Relaxed structures: Zn5In2S8

In Zn5In2S8, a fraction x of the Zn atoms was replaced by Cd. Every composition used one cell of 15 atoms with 5 of these sites, and the atoms and the lattice relaxed.

Zn3Cd2In2S8 (F222), relaxed in PBEsol:
{"group": "F222", "cell": {"a": 10.901, "b": 11.061, "c": 11.221}, "sites": [["Cd", "8h", 0.25, 0.25, 0.0126], ["In", "8i", 0.25, 0.0108, 0.25], ["S", "16k", 0.1053, 0.1175, 0.1217], ["S", "16k", 0.1156, 0.1252, 0.6259], ["Zn", "4b", 0, 0, 0.5], ["Zn", "8j", 0.0123, 0.25, 0.25]]}

Zn2Cd3In2S8 (F222), relaxed in PBEsol:
{"group": "F222", "cell": {"a": 11.004, "b": 11.131, "c": 11.478}, "sites": [["Cd", "4a", 0, 0, 0], ["Cd", "8h", 0.25, 0.25, 0.0136], ["In", "8i", 0.25, 0.0097, 0.25], ["S", "16k", 0.1078, 0.119, 0.3754], ["S", "16k", 0.1218, 0.1324, 0.8675], ["Zn", "8j", 0.0127, 0.25, 0.25]]}

ZnCd4In2S8 (I-4m2), relaxed in PBEsol:
{"group": "I-4m2", "cell": {"a": 7.978, "c": 11.309}, "sites": [["Cd", "8h", 0.237, 0.263, 0.75], ["In", "4f", 0, 0.5, 0.5098], ["S", "8i", 0, 0.2291, 0.6097], ["S", "8i", 0, 0.241, 0.1195], ["Zn", "2a", 0, 0, 0]]}

Cd5In2S8 (I-4m2), relaxed in PBEsol:
{"group": "I-4m2", "cell": {"a": 8.135, "c": 11.318}, "sites": [["Cd", "2a", 0, 0, 0], ["Cd", "8h", 0.236, 0.264, 0.75], ["In", "4f", 0, 0.5, 0.5086], ["S", "8i", 0, 0.2352, 0.611], ["S", "8i", 0, 0.2541, 0.1268]]}
